Relaxed structures: P63/mmc C(0001) on Fd-3m Ge(100)

15 cells of C(0001) on 5 of Ge(100), with [7-5-20] along [01-3]; the film is strained by +3.0% and −0.9% in the plane and +0.4% along its normal. The learned potential PET-MAD placed the film on the substrate, for up to three pairs of terminations. DFT then relaxed up to 6 Å on each side of the interface, with the rest of the substrate held and the rest of the film rigid, and the same atoms of each slab alone.

The strained slab of P63/mmc C(0001) alone (C120), relaxed in r2SCAN+rVV10:
120
Lattice="4.0008 8.0016 0 -8.0016 4.0008 0 0 0 24" pbc="T T F"
C -0.257 1.253 7.046
C -1.676 1.509 7.043
C 0.722 2.309 7.045
C -2.123 2.854 7.042
C -3.543 3.11 7.043
C -6.393 3.652 7.044
C 0.276 3.652 7.043
C -7.812 3.91 7.046
C -1.143 3.911 7.047
C -3.992 4.453 7.044
C -5.412 4.71 7.044
C 1.257 4.709 7.045
C -1.591 5.253 7.045
C -3.01 5.509 7.045
C -5.861 6.054 7.042
C 0.808 6.053 7.044
C -0.611 6.31 7.044
C -3.459 6.853 7.045
C 3.21 6.853 7.042
C -4.878 7.11 7.045
C 1.79 7.109 7.046
C -1.059 7.654 7.042
C -2.478 7.91 7.045
C -5.325 8.455 7.044
C 1.343 8.454 7.044
C -0.076 8.709 7.046
C -2.924 9.255 7.045
C -4.343 9.511 7.044
C -0.523 10.054 7.046
C -1.943 10.31 7.044
C -1.72 1.596 10.393
C -3.14 1.853 10.392
C 0.681 2.395 10.392
C -0.739 2.654 10.392
C -3.587 3.195 10.392
C -5.007 3.453 10.392
C 1.662 3.453 10.392
C -7.854 3.997 10.392
C -1.187 3.996 10.391
C -2.607 4.253 10.392
C -5.453 4.797 10.392
C 1.213 4.796 10.391
C -6.873 5.054 10.39
C -0.207 5.054 10.391
C -3.053 5.597 10.393
C -4.473 5.855 10.392
C 2.195 5.853 10.392
C -0.652 6.397 10.392
C -2.072 6.654 10.39
C -4.92 7.197 10.394
C 1.749 7.195 10.394
C 0.33 7.454 10.391
C -2.519 7.997 10.392
C -3.939 8.254 10.392
C 2.729 8.254 10.39
C -0.12 8.796 10.393
C -1.539 9.055 10.391
C -4.387 9.597 10.391
C -1.987 10.397 10.39
C -3.406 10.656 10.393
C -0.241 1.277 13.739
C -1.663 1.538 13.739
C 0.738 2.338 13.739
C -2.108 2.877 13.739
C -3.53 3.139 13.739
C -6.376 3.678 13.739
C 0.292 3.678 13.739
C -7.797 3.939 13.739
C -1.129 3.939 13.739
C -3.976 4.478 13.739
C -5.397 4.739 13.739
C 1.271 4.739 13.739
C -1.575 5.278 13.739
C -2.996 5.539 13.739
C -5.843 6.078 13.739
C 0.825 6.078 13.739
C -0.596 6.339 13.739
C -3.442 6.878 13.739
C 3.226 6.878 13.739
C -4.863 7.139 13.739
C 1.805 7.139 13.739
C -1.042 7.678 13.739
C -2.463 7.939 13.739
C -5.309 8.479 13.739
C 1.359 8.479 13.739
C -0.062 8.74 13.739
C -2.909 9.279 13.739
C -4.33 9.54 13.739
C -0.508 10.079 13.739
C -1.93 10.34 13.739
C -1.635 1.468 17.268
C -3.056 1.729 17.267
C 0.766 2.268 17.268
C -0.655 2.53 17.267
C -3.502 3.069 17.268
C -4.923 3.33 17.267
C -1.101 3.869 17.268
C -2.522 4.13 17.267
C -5.369 4.669 17.268
C 1.299 4.669 17.268
C -6.79 4.93 17.267
C -0.122 4.93 17.267
C -2.968 5.469 17.268
C -4.389 5.73 17.267
C 2.279 5.73 17.267
C -0.568 6.269 17.268
C -1.989 6.53 17.267
C -4.835 7.069 17.268
C 1.833 7.069 17.268
C -6.256 7.331 17.267
C 0.412 7.331 17.267
C -2.435 7.87 17.268
C -3.856 8.131 17.267
C 2.812 8.131 17.267
C -0.034 8.67 17.268
C -1.455 8.931 17.267
C -4.302 9.47 17.268
C -1.901 10.27 17.268
C -3.322 10.531 17.267
C -3.768 11.87 17.268
